Relaxed surfaces of Er3Fe2Si3 (Cmcm)

Miller indices refer to the conventional cell with roughly a = 4.0 Å, b = 10.2 Å, c = 13.1 Å. A slab's termination, or an adsorbate's site, needn't be the most stable one. Unless it was free, the lattice is the bulk crystal's, which may come from another functional.

A (010) slab (12 Er, 8 Fe and 12 Si atoms), relaxed in PBEsol:
32
Lattice="4.0193 0 0 0 13.3086 0 0 0 23.8756" pbc="T T F"
Er 0 1.447 7.779
Er 0 5.207 7.779
Si 2.01 7.23 8.143
Er 2.01 9.981 8.116
Si 2.01 12.733 8.143
Si 2.01 3.327 8.646
Fe 0 7.724 9.059
Fe 0 12.239 9.059
Fe 2.01 1.103 9.721
Fe 2.01 5.551 9.721
Si 0 9.981 10.05
Er 0 3.327 10.595
Si 0 0.524 10.709
Si 0 6.13 10.709
Er 2.01 8.16 11.08
Er 2.01 11.803 11.08
Er 2.01 1.506 12.796
Er 2.01 5.149 12.796
Si 0 7.178 13.166
Si 0 12.785 13.166
Er 0 9.981 13.28
Si 0 3.327 13.826
Fe 2.01 7.757 14.155
Fe 2.01 12.205 14.155
Fe 0 1.069 14.817
Fe 0 5.585 14.817
Si 2.01 9.981 15.229
Si 2.01 0.575 15.733
Si 2.01 6.079 15.733
Er 2.01 3.327 15.76
Er 0 8.102 16.097
Er 0 11.861 16.097

A (041) slab (30 Er, 20 Fe and 30 Si atoms), relaxed in PBEsol with the first 41 atoms held:
80
Lattice="4.0193 0 0 2.0097 27.1072 0 0 0 30.0176" pbc="T T F"
Fe 4.019 7.976 12.137
Er 4.019 14.356 12.302
Er 2.01 26.042 12.295
Fe 2.01 1.304 12.683
Er 4.019 21.206 12.678
Si 2.01 23.272 12.721
Fe 4.019 3.551 12.99
Si 2.01 8.691 12.952
Er 4.019 10.757 12.996
Er 2.01 5.921 13.379
Er 4.019 17.606 13.372
Fe 4.019 23.987 13.536
Si 2.01 3.19 14.013
Si 2.01 19.592 13.99
Si 2.01 15.704 14.18
Si 4.019 26.41 14.202
Fe 2.01 22.015 14.656
Er 4.019 1.288 14.821
Er 2.01 12.974 14.814
Er 4.019 8.138 15.197
Si 2.01 10.204 15.24
Fe 4.019 15.343 15.202
Fe 2.01 17.59 15.509
Si 4.019 22.73 15.471
Er 2.01 24.796 15.515
Er 4.019 4.538 15.891
Er 4.019 19.96 15.898
Fe 4.019 10.919 16.055
Si 2.01 6.524 16.509
Si 4.019 17.229 16.532
Si 2.01 2.636 16.699
Si 4.019 13.342 16.721
Fe 2.01 8.947 17.175
Er 2.01 15.327 17.34
Er 4.019 27.013 17.333
Fe 4.019 2.275 17.721
Er 2.01 22.177 17.716
Si 4.019 24.243 17.759
Fe 2.01 4.522 18.028
Si 4.019 9.662 17.99
Er 2.01 11.728 18.033
Er 2.01 20.31 7.781
Si 4.019 22.464 7.76
Er 2.01 16.596 8.478
Fe 2.01 22.703 8.64
Si 4.019 18.603 8.993
Si 4.019 14.679 9.231
Er 4.019 11.985 9.731
Fe 4.019 20.945 9.712
Fe 2.01 14.366 10.23
Er 2.01 7.243 10.276
Si 4.019 9.295 10.257
Er 4.019 23.761 10.317
Fe 4.019 16.611 10.444
Si 2.01 21.697 10.588
Er 2.01 18.958 10.903
Er 2.01 3.548 10.983
Fe 2.01 9.962 11.058
Si 4.019 5.558 11.476
Si 2.01 16.252 11.527
Si 2.01 12.356 11.633
Si 4.019 1.631 11.721
Er 4.019 6.93 18.442
Er 2.01 18.624 18.397
Fe 2.01 25.009 18.598
Si 4.019 4.217 18.987
Si 4.019 16.667 19.143
Si 4.019 20.606 19.083
Si 4.019 0.296 19.234
Er 2.01 2.299 19.727
Fe 4.019 22.991 19.659
Er 4.019 13.905 19.864
Fe 2.01 16.396 20.194
Fe 4.019 18.581 20.431
Er 4.019 25.72 20.442
Si 2.01 23.667 20.457
Er 2.01 20.981 20.979
Si 2.01 18.29 21.445
Si 2.01 14.51 21.607
Er 4.019 16.385 22.222

A (021) slab (18 Er, 12 Fe and 18 Si atoms), relaxed in PBEsol with the first 19 atoms held:
48
Lattice="4.0193 0 0 2.0097 14.2633 0 0 0 29.6723" pbc="T T F"
Si 4.019 10.846 12.427
Si 4.019 3.727 12.458
Er 2.01 8.805 12.75
Fe 2.01 11.695 13.103
Si 2.01 14.197 13.331
Er 2.01 1.997 13.589
Er 2.01 5.385 14.068
Si 4.019 7.449 14.326
Fe 4.019 9.951 14.554
Er 4.019 12.84 14.908
Si 4.019 3.656 15.199
Si 2.01 10.799 15.23
Er 2.01 8.148 16.139
Fe 4.019 5.747 16.175
Er 4.019 1.08 16.306
Fe 2.01 3.481 16.27
Si 2.01 5.572 17.245
Si 2.01 12.692 17.214
Er 4.019 10.651 17.537
Si 2.01 9.454 7.779
Er 4.019 7.241 8.09
Fe 4.019 9.978 8.558
Si 4.019 12.313 8.645
Er 4.019 0.191 8.828
Er 4.019 3.658 9.357
Si 2.01 5.717 9.511
Fe 2.01 8.162 9.73
Er 2.01 11.074 10.202
Si 2.01 1.815 10.297
Si 4.019 8.972 10.557
Fe 2.01 3.92 11.328
Fe 4.019 1.643 11.436
Er 4.019 6.305 11.369
Er 4.019 13.532 11.468
Fe 4.019 13.589 17.903
Si 2.01 1.771 18.068
Er 4.019 3.811 18.45
Er 4.019 7.314 18.8
Si 2.01 9.352 19.175
Fe 2.01 11.808 19.31
Er 4.019 0.371 19.606
Si 2.01 5.51 19.813
Si 4.019 12.62 19.97
Fe 4.019 5.61 20.875
Fe 2.01 7.618 20.934
Er 4.019 10.082 20.964
Si 4.019 7.523 21.926
Er 2.01 5.338 22.497

A (001) slab (6 Er, 4 Fe and 6 Si atoms), relaxed in PBEsol with the first 6 atoms held:
16
Lattice="4.0193 0 0 2.0097 5.1307 0 0 0 26.7559" pbc="T T F"
Si 2.01 3.864 11.493
Fe 4.019 2.928 12.041
Er 2.01 0.833 12.462
Si 4.019 1.816 14.294
Er 2.01 3.759 14.294
Er 2.01 0.833 16.127
Er 4.019 1.418 7.588
Si 2.01 3.359 7.798
Er 4.019 4.378 9.488
Fe 2.01 2.211 9.907
Si 4.019 1.284 10.405
Fe 4.019 2.911 16.544
Si 2.01 3.893 17.073
Si 4.019 1.151 18.275
Fe 2.01 2.12 18.414
Er 4.019 4.064 19.092
